Relaxed structures from a DFT study of interstitial H in amorphous In-Ga oxide (In:Ga = 1:5)

They can include metastable forms and reference structures, such as a clean host or a free molecule. Learned potentials proposed many of the starting structures, and made any amorphous part.

A periodic cell (Ga60HIn12O108, charge -1), relaxed in r2SCAN:
181
Lattice="13.1346 0 0 0 13.1346 0 0 0 13.1346" pbc="T T T"
O 6.654 9.57 0.174
Ga 0.589 6.497 0.409
O 1.007 12.61 0.433
O 8.704 2.2 0.467
Ga 2.156 9.423 0.564
Ga 10.469 7.528 0.683
O 9.359 9.05 0.728
O 11.66 10.911 0.681
O 7.58 4.777 0.951
Ga 0.021 3.325 1.126
O 8.713 11.567 1.061
Ga 3.19 2.129 1.162
O 4.593 7.31 1.163
O 1.828 7.689 1.202
O 6.775 0.613 1.405
In 6.574 2.909 1.488
O 0.153 5.141 1.571
O 3.451 0.364 1.807
Ga 9.96 2.261 1.785
O 1.522 2.485 1.92
O 4.452 3.204 1.908
In 5.555 9.035 1.872
Ga 5.147 12.777 1.854
O 11.695 2.741 2.038
O 9.983 6.329 2.024
Ga 1.956 12.394 1.959
O 2.256 10.532 2.107
O 11.664 8.225 2.176
Ga 8.202 12.864 2.24
Ga 8.621 10.125 2.283
Ga 11.745 10.06 2.338
Ga 8.641 5.17 2.386
O 5.352 11.024 2.442
Ga 3.213 7.192 2.529
O 9.566 0.763 2.909
O 2.724 5.448 2.882
O 7.47 8.796 2.869
O 9.407 3.624 2.974
O 10.179 10.453 3.276
O 1.312 0.031 3.493
Ga 3.92 4.112 3.462
Ga 10.935 7.144 3.462
O 4.417 8.338 3.481
O 12.99 10.466 3.524
O 6.668 3.054 3.612
In 0.774 5.309 3.612
O 7.829 11.585 3.565
O 5.493 0.124 3.723
Ga 1.369 1.957 3.723
Ga 1.513 9.79 3.664
O 7.748 5.905 3.816
O 1.832 7.978 3.887
In 11.14 3.801 4.143
O 11.905 5.769 4.121
Ga 6.074 11.535 4.131
O 2.988 2.736 4.331
O 0.171 3.347 4.26
Ga 7.977 7.702 4.306
O 4.948 5.192 4.448
Ga 6.628 4.641 4.622
O 9.774 8.003 4.568
Ga 9.842 0.74 4.776
In 6.242 1.497 5.083
O 11.222 1.887 5.08
Ga 10.096 10.522 5.114
Ga 4.997 8.619 5.197
O 1.859 10.64 5.283
Ga 1.524 12.54 5.271
O 5.091 10.502 5.352
O 8.322 1.554 5.493
O 1.191 1.346 5.608
O 1.261 5.845 5.556
O 6.689 7.982 5.574
Ga 2.102 7.466 5.675
O 9.848 12.293 5.687
O 9.789 4.415 5.796
O 3.261 13.101 5.916
O 11.544 9.641 5.96
Ga 3.117 1.958 6.06
Ga 12.8 2.316 6.065
O 3.828 7.68 6.227
O 13.075 12.024 6.2
O 6.35 12.622 6.162
O 8.702 9.983 6.292
O 4.883 2.375 6.392
O 7.125 4.124 6.351
Ga 0.222 10.138 6.376
Ga 8.688 3.094 6.457
Ga 4.601 11.982 6.474
Ga 10.608 8.298 6.813
O 1.117 8.493 6.828
O 12.309 3.926 6.86
Ga 13.077 5.625 6.851
O 11.596 6.709 6.92
O 9.106 7.193 6.963
In 8.147 11.907 6.996
Ga 10.071 5.623 7.157
O 3.856 5.164 7.421
O 2.234 2.832 7.538
In 7.56 8.45 7.511
O 12.52 1.463 7.723
In 5.57 3.981 7.792
Ga 12.827 12.804 7.821
O 9.477 2.394 7.947
Ga 4.383 6.961 7.934
O 5.538 8.579 8.075
O 4.35 11.383 8.187
Ga 2.365 4.574 8.277
O 0.961 5.707 8.29
O 0.156 10.142 8.324
O 6.728 1.963 8.359
O 1.391 12.863 8.533
O 10.409 9.169 8.562
In 11.433 3.022 8.687
O 5.883 5.994 8.667
Ga 1.514 8.765 8.708
O 7.351 10.52 8.733
O 3.664 0.739 8.811
Ga 1.976 1.508 8.802
O 10.137 4.869 8.819
O 8.503 12.837 8.818
Ga 5.517 10.168 8.945
O 11.479 12.108 8.863
O 2.937 7.478 8.962
Ga 8.359 1.537 9.117
Ga 11.731 10.304 9.236
Ga 5.222 1.525 9.328
Ga 2.861 11.98 9.309
O 8.113 7.507 9.432
O 2.521 10.108 9.687
O 4.933 3.31 9.771
Ga 9.649 8.281 10.035
O 2.381 4.673 10.143
Ga 8.236 11.508 10.141
O 1.114 2.17 10.226
O 12.336 4.247 10.211
Ga 6.805 6.448 10.152
O 0.721 7.875 10.181
O 10.875 1.701 10.255
Ga 11.194 13.072 10.443
Ga 10.89 5.327 10.457
Ga 2.078 6.522 10.489
O 11.006 7.156 10.553
O 5.109 10.143 10.716
O 5.506 0.533 10.816
O 8.359 1.754 10.95
O 11.624 9.839 11.025
Ga 0.847 3.965 11.05
O 7.159 4.844 11.055
Ga 3.422 9.373 11.124
O 9.815 12.04 11.067
O 2.642 12.554 11.07
O 8.77 9.479 11.202
Ga 5.502 3.87 11.444
Ga 12.522 8.249 11.353
O 3.291 7.572 11.547
O 12.674 12.655 11.451
O 6.292 7.411 11.689
O 7.265 11.844 11.653
O 9.92 4.306 11.782
Ga 4.04 0.249 11.883
In 1.098 0.93 11.927
Ga 9.91 2.367 11.858
O 1.039 5.74 11.954
In 7.076 0.768 12.288
O 4.481 5.041 12.311
Ga 5.791 10.858 12.299
Ga 8.362 5.112 12.431
Ga 7.798 8.38 12.443
O 3.07 1.681 12.536
Ga 4.675 6.786 12.538
O 0.799 9.71 12.498
O 0.393 2.894 12.554
O 8.955 6.883 12.59
In 9.918 10.728 12.642
O 5.982 2.548 12.654
Ga 13.086 11.328 12.692
H 10.987 1.682 12.804
O 12.13 7.351 12.929
O 3.718 9.892 12.885
O 5.04 12.366 13.083

A periodic cell (Ga60HIn12O108, charge -1), relaxed in HSE06:
181
Lattice="13.1346 0 0 0 13.1346 0 0 0 13.1346" pbc="T T T"
O 6.642 9.571 0.162
O 8.745 2.134 0.432
Ga 0.582 6.479 0.409
O 0.999 12.619 0.443
Ga 2.118 9.416 0.567
Ga 10.462 7.527 0.686
O 9.355 9.049 0.735
O 11.626 10.927 0.693
O 7.603 4.73 0.941
Ga 0.019 3.306 1.123
O 8.699 11.556 1.062
Ga 3.175 2.113 1.175
O 4.576 7.328 1.154
O 1.81 7.68 1.203
O 6.763 0.618 1.399
In 6.53 2.919 1.498
O 0.161 5.119 1.567
O 3.449 0.352 1.813
Ga 9.963 2.232 1.777
Ga 5.143 12.767 1.847
O 1.515 2.471 1.93
O 4.425 3.202 1.917
In 5.534 9.046 1.856
O 11.693 2.716 2.021
O 9.978 6.314 2.012
Ga 1.948 12.395 1.964
O 2.221 10.535 2.104
O 11.636 8.227 2.177
Ga 8.186 12.858 2.231
Ga 8.608 10.118 2.286
Ga 11.71 10.06 2.345
Ga 8.646 5.149 2.375
O 5.326 11.019 2.444
Ga 3.202 7.2 2.529
O 7.441 8.794 2.843
O 9.548 0.75 2.909
O 2.706 5.461 2.899
O 9.419 3.608 2.953
O 10.152 10.445 3.294
O 1.313 0.031 3.502
Ga 3.891 4.116 3.464
Ga 10.911 7.134 3.454
O 4.435 8.321 3.475
O 12.961 10.454 3.523
O 7.801 11.577 3.546
O 6.668 3.042 3.602
In 0.756 5.296 3.607
O 5.497 0.119 3.72
Ga 1.358 1.955 3.732
Ga 1.488 9.803 3.663
O 7.728 5.886 3.786
O 1.851 8.006 3.89
In 11.135 3.79 4.127
O 11.888 5.753 4.089
Ga 6.056 11.528 4.122
O 2.97 2.74 4.339
O 0.156 3.343 4.25
Ga 7.95 7.686 4.262
O 4.942 5.173 4.439
O 9.734 7.991 4.528
Ga 6.618 4.627 4.609
Ga 9.83 0.73 4.773
In 6.243 1.486 5.074
O 11.207 1.883 5.068
Ga 10.074 10.497 5.132
Ga 4.998 8.615 5.191
O 5.082 10.502 5.349
O 1.835 10.65 5.277
Ga 1.518 12.545 5.279
O 8.316 1.562 5.485
O 1.242 5.872 5.533
O 1.181 1.351 5.611
O 6.695 7.984 5.558
Ga 2.103 7.481 5.67
O 9.819 12.282 5.676
O 9.792 4.419 5.783
O 3.257 13.102 5.927
O 11.535 9.634 5.977
Ga 3.125 1.957 6.061
Ga 12.778 2.3 6.061
O 3.833 7.679 6.227
O 13.083 12.027 6.226
O 6.345 12.618 6.166
O 7.122 4.127 6.338
O 8.681 9.997 6.322
O 4.895 2.374 6.37
Ga 8.686 3.104 6.439
Ga 0.222 10.144 6.388
Ga 4.599 11.979 6.479
Ga 13.094 5.605 6.844
O 1.133 8.508 6.831
O 12.314 3.916 6.854
O 11.622 6.698 6.912
Ga 10.664 8.296 6.889
O 9.152 7.214 6.978
In 8.135 11.916 6.998
Ga 10.091 5.625 7.137
O 3.874 5.156 7.433
In 7.576 8.445 7.484
O 2.267 2.816 7.554
O 12.498 1.461 7.717
In 5.581 3.98 7.787
Ga 12.846 12.817 7.838
O 9.47 2.429 7.938
Ga 4.39 6.962 7.932
O 5.568 8.587 8.074
O 4.352 11.371 8.187
Ga 2.385 4.565 8.285
O 0.978 5.683 8.275
O 0.157 10.126 8.334
O 6.726 1.98 8.371
O 1.413 12.872 8.537
O 10.434 9.173 8.591
In 11.433 3.025 8.679
O 5.889 6 8.662
Ga 1.522 8.761 8.716
O 3.697 0.732 8.832
Ga 2.019 1.503 8.825
O 10.169 4.879 8.8
O 7.353 10.564 8.758
O 8.52 12.868 8.795
O 11.514 12.111 8.887
O 2.937 7.47 8.952
Ga 5.534 10.171 8.952
Ga 8.368 1.563 9.105
Ga 11.75 10.313 9.263
Ga 2.87 11.969 9.315
Ga 5.238 1.538 9.356
O 8.119 7.53 9.422
O 2.532 10.101 9.695
O 4.95 3.324 9.774
O 2.377 4.676 10.146
Ga 6.813 6.468 10.14
Ga 9.653 8.287 10.054
Ga 8.241 11.569 10.128
O 10.866 1.696 10.23
O 1.142 2.161 10.236
O 12.338 4.231 10.213
O 0.727 7.876 10.194
Ga 10.902 5.327 10.446
Ga 2.083 6.522 10.492
Ga 11.201 13.078 10.454
O 11.002 7.151 10.563
O 5.115 10.163 10.724
O 5.52 0.567 10.855
O 8.372 1.768 10.934
O 7.161 4.867 11.049
O 11.618 9.827 11.034
Ga 0.851 3.96 11.052
Ga 3.436 9.376 11.133
O 9.83 12.022 11.057
O 2.654 12.561 11.065
O 8.775 9.464 11.228
Ga 5.514 3.891 11.444
Ga 12.531 8.255 11.372
O 3.313 7.568 11.521
O 12.671 12.668 11.473
O 6.296 7.413 11.684
O 7.291 11.891 11.653
Ga 9.927 2.377 11.845
O 9.915 4.314 11.761
Ga 4.048 0.237 11.895
In 1.108 0.925 11.931
O 1.043 5.736 11.954
In 7.109 0.818 12.297
O 4.501 5.048 12.327
Ga 5.842 10.885 12.281
Ga 8.364 5.113 12.423
Ga 4.678 6.794 12.536
Ga 7.795 8.376 12.451
O 0.747 9.716 12.526
O 3.076 1.658 12.555
O 0.42 2.887 12.557
O 8.943 6.879 12.607
In 9.896 10.729 12.647
O 6.009 2.58 12.661
Ga 13.06 11.345 12.723
H 11.048 1.728 12.766
O 12.127 7.341 12.935
O 3.669 9.877 12.889
O 5.03 12.338 13.086

A periodic cell (Ga60HIn12O108, charge -1), relaxed in r2SCAN:
181
Lattice="13.1346 0 0 0 13.1346 0 0 0 13.1346" pbc="T T T"
O 9.118 2.076 0.052
O 6.71 9.682 0.15
Ga 0.567 6.588 0.342
O 1.244 12.673 0.448
In 10.519 12.464 0.594
Ga 10.494 7.642 0.714
O 9.39 9.117 0.734
Ga 2.307 9.447 0.726
O 7.672 4.678 0.887
O 12.09 10.939 1.035
Ga 0.149 3.399 1.096
O 4.604 7.179 1.078
Ga 3.264 2.125 1.225
O 1.83 7.709 1.19
O 6.838 0.743 1.273
O 8.632 11.714 1.35
Ga 10.249 1.976 1.505
In 6.494 2.95 1.529
O 0.209 5.212 1.52
In 5.564 9.01 1.733
Ga 5.261 12.728 1.79
O 1.597 2.522 1.936
O 4.441 3.328 1.904
O 11.818 2.782 1.967
O 10.033 6.286 1.958
Ga 2.081 12.481 2.021
O 3.625 0.43 2.051
Ga 8.739 10.053 2.242
O 2.211 10.602 2.198
Ga 8.78 5.002 2.301
O 11.721 8.209 2.292
Ga 3.232 7.128 2.447
O 5.47 11.023 2.516
Ga 7.879 12.828 2.61
O 9.43 3.323 2.728
Ga 11.976 9.997 2.68
O 7.485 8.703 2.768
O 2.712 5.438 2.953
H 10.127 12.966 3.079
O 9.474 0.513 3.326
O 4.433 8.301 3.329
O 10.32 10.564 3.294
O 6.23 0.047 3.549
O 1.269 0.084 3.486
Ga 3.945 4.152 3.53
Ga 10.892 7.059 3.471
In 0.712 5.284 3.578
Ga 1.382 1.998 3.744
O 6.584 2.961 3.681
O 7.859 5.72 3.747
O 1.946 8.014 3.848
Ga 1.868 9.85 3.873
O 8.006 11.218 3.865
In 11.075 3.639 4.032
O 11.804 5.621 4.082
O 0.052 10.149 4.087
O 0.137 3.322 4.245
Ga 7.914 7.568 4.191
Ga 6.213 11.325 4.288
O 3.009 2.773 4.377
O 5.023 5.193 4.511
O 9.69 7.941 4.509
Ga 6.692 4.559 4.645
O 11.236 1.785 5.074
Ga 4.97 8.377 5.068
Ga 9.636 10.658 5.064
In 6.2 1.343 5.24
O 2.534 10.978 5.167
Ga 9.766 0.756 5.254
O 5.154 10.21 5.337
Ga 1.597 12.64 5.273
O 1.1 5.891 5.504
O 6.624 7.723 5.486
O 1.19 1.384 5.63
O 8.234 1.673 5.586
Ga 2.01 7.461 5.623
O 3.358 0.127 5.82
O 9.748 4.316 5.762
O 11.179 9.781 5.912
O 9.582 12.289 6.036
O 6.136 12.392 5.995
Ga 3.144 2.01 6.11
Ga 12.779 2.291 6.076
O 3.741 7.594 6.137
Ga 12.989 10.084 6.139
Ga 4.214 11.63 6.21
O 0.052 11.979 6.156
O 8.498 9.878 6.333
O 4.926 2.406 6.496
O 7.111 4.191 6.47
Ga 8.635 3.135 6.626
O 1.099 8.706 6.603
Ga 10.285 8.385 6.675
Ga 12.877 5.649 6.754
O 11.434 6.787 6.755
O 12.27 3.88 6.859
O 8.915 7.15 6.914
Ga 9.963 5.654 7.03
O 3.661 5.216 7.346
In 7.806 11.798 7.307
In 7.318 8.43 7.456
O 2.215 2.849 7.559
O 12.404 1.372 7.682
In 5.399 4.162 7.713
Ga 12.839 12.721 7.817
Ga 4.202 6.999 7.916
O 9.455 2.203 7.996
O 4.1 11.279 8.021
O 5.31 8.522 8.077
O 13.099 10.13 8.137
O 6.837 0.845 8.15
Ga 2.16 4.639 8.194
O 0.746 5.743 8.206
O 10.3 9.186 8.501
O 1.388 12.917 8.493
Ga 1.354 8.863 8.61
O 7.046 10.39 8.623
In 11.415 2.954 8.671
O 10.098 4.799 8.661
O 3.681 0.719 8.811
Ga 2.029 1.524 8.832
O 5.636 6.017 8.761
O 2.704 7.514 8.83
Ga 5.265 10.137 8.925
Ga 8.424 1.077 9.046
O 11.57 12.139 9.024
O 8.851 12.391 9.14
Ga 5.366 1.301 9.162
Ga 11.646 10.277 9.2
O 7.975 7.477 9.322
Ga 2.803 11.969 9.264
O 5.408 3.133 9.548
O 2.309 10.159 9.674
Ga 9.478 8.292 9.889
O 2.28 4.744 10.046
O 0.596 7.893 10.099
O 1.119 2.195 10.222
O 12.273 4.24 10.153
Ga 6.659 6.547 10.171
Ga 10.819 5.338 10.282
Ga 1.999 6.613 10.43
O 10.85 7.152 10.429
O 10.957 1.709 10.454
Ga 11.251 13.024 10.613
O 8.19 1.814 10.695
O 4.794 10.34 10.699
Ga 8.597 11.367 10.708
O 5.487 0.618 10.855
Ga 0.798 4.012 10.999
O 7.222 4.945 10.979
O 11.757 9.879 10.966
O 2.618 12.596 11.032
O 8.742 9.531 11.057
Ga 12.304 8.162 11.173
Ga 5.649 3.875 11.283
Ga 3.096 9.547 11.267
Ga 9.682 2.549 11.512
O 3.202 7.677 11.478
O 9.874 4.405 11.646
O 6.304 7.533 11.707
O 7.188 11.897 11.7
O 9.961 12.26 11.662
O 12.719 12.709 11.674
Ga 4.034 0.25 11.854
O 4.522 5.143 11.864
O 0.975 5.786 11.898
In 1.158 0.984 11.952
In 7.108 0.824 12.238
Ga 5.711 10.847 12.249
Ga 8.35 5.261 12.387
Ga 4.649 6.855 12.398
O 1.292 9.905 12.4
O 0.393 2.938 12.519
Ga 7.981 8.584 12.524
O 3.126 1.677 12.611
O 6.104 2.675 12.62
O 8.991 6.981 12.575
Ga 0.17 11.317 12.777
O 12.125 7.481 12.897
O 3.928 9.755 13.072
O 4.931 12.33 13.105

A periodic cell (Ga60HIn12O108, charge -1), relaxed in HSE06:
181
Lattice="13.1346 0 0 0 13.1346 0 0 0 13.1346" pbc="T T T"
O 9.115 2.132 0.021
O 6.623 9.637 0.123
Ga 0.546 6.574 0.334
O 1.236 12.7 0.468
Ga 2.134 9.451 0.614
In 10.425 12.54 0.627
Ga 10.462 7.647 0.696
O 9.34 9.109 0.731
O 7.674 4.68 0.889
O 4.582 7.271 1.045
Ga 0.16 3.39 1.09
Ga 3.268 2.117 1.237
O 1.814 7.694 1.162
O 11.971 11.104 1.164
O 6.837 0.735 1.28
O 8.605 11.703 1.376
Ga 10.241 2.013 1.474
In 6.49 2.953 1.53
O 0.227 5.196 1.514
In 5.62 8.993 1.804
Ga 5.27 12.713 1.78
O 1.607 2.528 1.943
O 11.822 2.785 1.941
O 4.445 3.312 1.924
O 3.636 0.412 2.035
O 10.014 6.305 1.954
Ga 2.093 12.472 2.023
O 2.182 10.594 2.147
Ga 8.773 5.016 2.303
O 11.688 8.251 2.283
Ga 8.747 10.049 2.262
Ga 3.219 7.167 2.426
O 5.471 11.011 2.517
Ga 7.865 12.819 2.641
O 9.454 3.349 2.713
Ga 11.936 10.028 2.713
O 7.515 8.697 2.802
O 2.717 5.47 2.955
H 10.127 13.037 3.082
O 4.493 8.232 3.349
O 10.277 10.536 3.341
O 9.434 0.512 3.373
Ga 10.904 7.062 3.446
O 6.203 0.044 3.549
O 1.287 0.094 3.484
Ga 3.93 4.168 3.525
In 0.717 5.271 3.565
Ga 1.38 2.004 3.746
O 6.626 2.953 3.667
O 7.856 5.72 3.755
O 1.985 8.062 3.833
Ga 1.853 9.887 3.834
O 7.981 11.237 3.879
In 11.084 3.638 4.016
O 11.808 5.613 4.034
O 0.042 10.161 4.089
O 0.131 3.326 4.228
Ga 7.936 7.558 4.231
Ga 6.198 11.326 4.298
O 2.998 2.788 4.382
O 5.032 5.157 4.517
O 9.717 7.906 4.529
Ga 6.699 4.542 4.643
O 11.223 1.794 5.074
Ga 4.98 8.371 5.096
Ga 9.635 10.667 5.098
O 2.53 11.007 5.128
In 6.203 1.343 5.222
Ga 9.756 0.762 5.268
O 5.124 10.215 5.327
Ga 1.59 12.655 5.271
O 1.081 5.94 5.468
O 6.641 7.739 5.507
O 1.176 1.397 5.624
O 8.22 1.66 5.621
Ga 2.016 7.492 5.602
O 3.337 0.137 5.841
O 9.762 4.298 5.769
O 11.191 9.782 5.924
O 6.117 12.396 5.993
Ga 3.157 2.019 6.104
Ga 12.764 2.285 6.074
O 3.741 7.58 6.143
Ga 13 10.091 6.143
O 9.577 12.298 6.06
Ga 4.198 11.641 6.201
O 0.069 11.982 6.18
O 8.489 9.879 6.312
O 4.944 2.405 6.475
O 7.115 4.183 6.472
Ga 8.638 3.133 6.632
Ga 10.3 8.352 6.638
O 1.118 8.73 6.599
Ga 12.899 5.646 6.745
O 11.448 6.766 6.744
O 12.296 3.878 6.861
O 8.923 7.125 6.894
Ga 9.979 5.641 7.029
In 7.807 11.817 7.298
O 3.688 5.202 7.369
In 7.367 8.428 7.468
O 2.25 2.833 7.571
O 12.393 1.375 7.679
In 5.42 4.151 7.722
Ga 12.857 12.738 7.832
Ga 4.212 6.99 7.921
O 9.451 2.209 8.007
O 4.08 11.26 8.008
O 5.344 8.497 8.062
O 6.854 0.792 8.182
Ga 2.181 4.623 8.198
O 0.784 5.741 8.182
O 13.113 10.122 8.151
O 10.276 9.165 8.446
O 1.405 12.921 8.507
Ga 1.359 8.863 8.622
O 7.06 10.39 8.554
In 11.418 2.959 8.666
O 10.13 4.798 8.659
O 3.714 0.698 8.825
Ga 2.073 1.515 8.85
O 5.648 6.003 8.777
O 2.711 7.524 8.828
Ga 5.297 10.137 8.848
O 11.601 12.139 9.04
Ga 8.45 1.056 9.052
Ga 11.609 10.267 9.132
Ga 5.394 1.278 9.189
O 8.873 12.37 9.155
O 8.031 7.484 9.329
Ga 2.81 11.963 9.278
O 5.433 3.115 9.549
O 2.35 10.141 9.707
Ga 9.541 8.316 9.916
O 2.282 4.742 10.045
O 12.287 4.226 10.146
Ga 6.715 6.538 10.148
O 0.612 7.919 10.126
O 1.159 2.188 10.23
Ga 10.853 5.354 10.276
O 10.941 1.707 10.433
Ga 1.986 6.602 10.417
O 10.893 7.155 10.439
O 4.927 10.291 10.648
Ga 11.259 13.029 10.622
O 8.193 1.806 10.687
Ga 8.64 11.371 10.738
O 5.497 0.609 10.886
O 11.544 9.815 10.874
Ga 0.807 4.005 11
O 7.231 4.934 10.98
O 8.685 9.531 11.045
O 2.626 12.616 11.028
Ga 3.292 9.436 11.141
Ga 12.341 8.235 11.228
Ga 5.671 3.861 11.287
O 3.278 7.598 11.416
Ga 9.679 2.572 11.48
O 9.88 4.419 11.62
O 6.322 7.487 11.697
O 7.235 11.927 11.725
O 9.978 12.278 11.69
O 12.692 12.756 11.727
Ga 4.038 0.237 11.875
O 0.974 5.784 11.888
In 1.173 0.981 11.95
O 4.545 5.072 11.966
In 7.127 0.848 12.247
Ga 5.766 10.883 12.21
Ga 8.361 5.256 12.386
Ga 4.684 6.801 12.403
O 0.419 2.931 12.517
Ga 7.944 8.57 12.507
O 0.819 9.807 12.55
O 3.135 1.659 12.63
O 6.126 2.67 12.631
O 8.976 6.981 12.572
O 12.091 7.444 12.899
O 3.682 9.852 12.903
Ga 0.063 11.401 12.909
O 4.94 12.298 13.101

A periodic cell (Ga60HIn12O108, charge -1), relaxed in r2SCAN:
181
Lattice="13.1346 0 0 0 13.1346 0 0 0 13.1346" pbc="T T T"
O 9.319 1.804 0.133
O 6.621 9.546 0.064
O 11.439 11.744 0.276
O 1.044 12.673 0.35
Ga 0.67 6.494 0.42
Ga 2.03 9.474 0.62
O 9.752 9.194 0.85
O 7.722 4.604 0.919
Ga 10.863 7.786 1.028
Ga 0.063 3.323 1.091
O 4.629 7.37 1.098
O 8.643 11.494 1.149
Ga 3.185 2.103 1.162
O 1.865 7.706 1.207
H 11.619 11.453 1.217
O 6.869 0.699 1.363
In 6.45 2.955 1.565
O 0.144 5.134 1.55
Ga 10.087 2.145 1.747
O 3.455 0.347 1.799
Ga 5.169 12.763 1.838
O 1.541 2.493 1.902
O 4.397 3.223 1.926
In 5.745 9.017 1.873
Ga 1.902 12.437 1.932
O 11.817 2.562 1.966
O 10.064 6.465 2.09
O 2.161 10.584 2.167
Ga 8.766 5.204 2.299
Ga 8.177 12.835 2.285
Ga 8.902 10.082 2.36
O 5.477 11.019 2.424
Ga 3.309 7.226 2.513
O 11.943 8.213 2.549
O 9.517 3.607 2.806
O 2.715 5.496 2.848
Ga 12.196 10.146 2.832
O 9.54 0.766 2.926
O 7.649 8.8 2.885
O 4.652 8.251 3.436
O 1.254 0.064 3.475
Ga 3.876 4.164 3.47
O 10.333 10.398 3.501
O 5.556 0.128 3.636
O 6.685 3.043 3.633
In 0.768 5.294 3.584
Ga 1.297 1.981 3.706
O 7.809 5.864 3.733
Ga 10.993 7.124 3.666
O 7.933 11.64 3.7
O 2.145 8.065 3.902
Ga 1.94 9.898 3.894
In 11.119 3.751 4.141
O 0.117 3.36 4.217
O 11.913 5.681 4.213
Ga 6.154 11.539 4.157
O 2.892 2.829 4.32
Ga 8.012 7.643 4.316
O 4.982 5.24 4.367
O 0.171 9.957 4.396
Ga 6.651 4.659 4.592
Ga 9.752 0.722 4.811
O 9.782 7.908 4.758
In 6.158 1.473 5.106
O 11.165 1.851 5.079
O 2.665 11.048 5.143
Ga 5.101 8.517 5.174
O 5.299 10.368 5.348
Ga 9.904 10.592 5.255
Ga 1.621 12.651 5.273
O 8.246 1.568 5.515
O 1.219 5.925 5.512
O 1.117 1.392 5.593
O 6.734 7.801 5.608
Ga 2.144 7.487 5.673
O 9.783 4.396 5.777
O 9.735 12.349 5.835
O 3.289 0.199 5.945
Ga 3.096 2.091 6.044
Ga 12.717 2.269 6.092
O 6.151 12.61 6.073
O 3.876 7.661 6.21
O 11.291 9.742 6.19
Ga 4.291 11.774 6.217
O 0.131 11.951 6.206
O 4.855 2.572 6.277
O 7.139 4.199 6.337
Ga 0.004 10.047 6.292
O 8.475 9.993 6.319
Ga 8.649 3.109 6.444
Ga 13.021 5.62 6.78
Ga 10.469 8.253 6.84
O 1.259 8.679 6.756
O 12.291 3.9 6.872
O 11.544 6.712 6.893
In 7.898 11.922 6.981
O 9.024 7.119 7.105
Ga 10.043 5.589 7.159
O 3.793 5.2 7.412
O 2.194 2.883 7.521
In 7.491 8.427 7.561
O 12.434 1.409 7.742
In 5.531 4.029 7.733
Ga 12.839 12.743 7.803
Ga 4.337 6.989 7.927
O 9.454 2.426 7.956
O 4.206 11.349 8.043
O 5.485 8.587 8.126
O 6.62 1.998 8.232
O 0.887 5.753 8.235
Ga 2.299 4.629 8.255
O 0.02 10.086 8.287
O 5.891 6.014 8.533
O 1.382 12.904 8.523
O 10.265 9.145 8.609
In 11.43 3.023 8.716
Ga 1.461 8.841 8.685
O 3.653 0.773 8.829
Ga 1.975 1.537 8.762
O 10.153 4.866 8.833
O 7.227 10.575 8.751
O 11.425 12.115 8.805
O 8.369 12.883 8.76
O 2.872 7.518 8.931
Ga 5.393 10.219 8.902
Ga 8.228 1.565 8.995
Ga 11.605 10.292 9.198
Ga 5.191 1.575 9.325
Ga 2.85 12.012 9.266
O 8.04 7.545 9.535
O 2.435 10.162 9.695
O 4.929 3.354 9.775
O 2.351 4.751 10.108
Ga 6.718 6.411 10.074
Ga 9.614 8.278 10.123
Ga 8.172 11.56 10.083
O 1.133 2.245 10.175
O 12.322 4.266 10.22
O 0.654 7.935 10.173
O 10.949 1.744 10.443
Ga 10.914 5.395 10.445
Ga 1.999 6.591 10.449
Ga 11.201 13.06 10.409
O 10.985 7.194 10.675
O 5.003 10.274 10.698
O 5.542 0.585 10.81
O 8.221 1.874 10.803
Ga 0.851 4.006 11.033
O 7.085 4.858 11.029
O 11.54 9.888 11.014
O 9.767 12.077 10.962
O 2.676 12.586 11.04
Ga 3.33 9.456 11.151
O 8.676 9.515 11.205
O 12.815 12.712 11.205
Ga 12.545 8.39 11.428
Ga 5.462 3.881 11.467
O 6.018 7.447 11.469
O 3.162 7.637 11.55
Ga 9.753 2.517 11.629
O 9.868 4.389 11.746
O 7.3 11.874 11.675
Ga 4.068 0.264 11.862
In 1.161 0.983 11.85
O 1.02 5.751 11.941
Ga 7.534 8.326 12.162
In 7.124 0.8 12.272
Ga 5.791 10.906 12.265
O 4.436 5.03 12.367
Ga 8.287 5.21 12.386
O 3.134 1.723 12.515
O 0.387 2.901 12.509
Ga 4.535 6.802 12.493
O 0.643 9.776 12.545
O 8.669 6.97 12.579
In 9.742 10.79 12.597
Ga 13.069 11.469 12.559
O 6.087 2.606 12.683
O 3.548 9.998 12.889
O 12.254 7.449 13.018
O 5.077 12.406 13.08
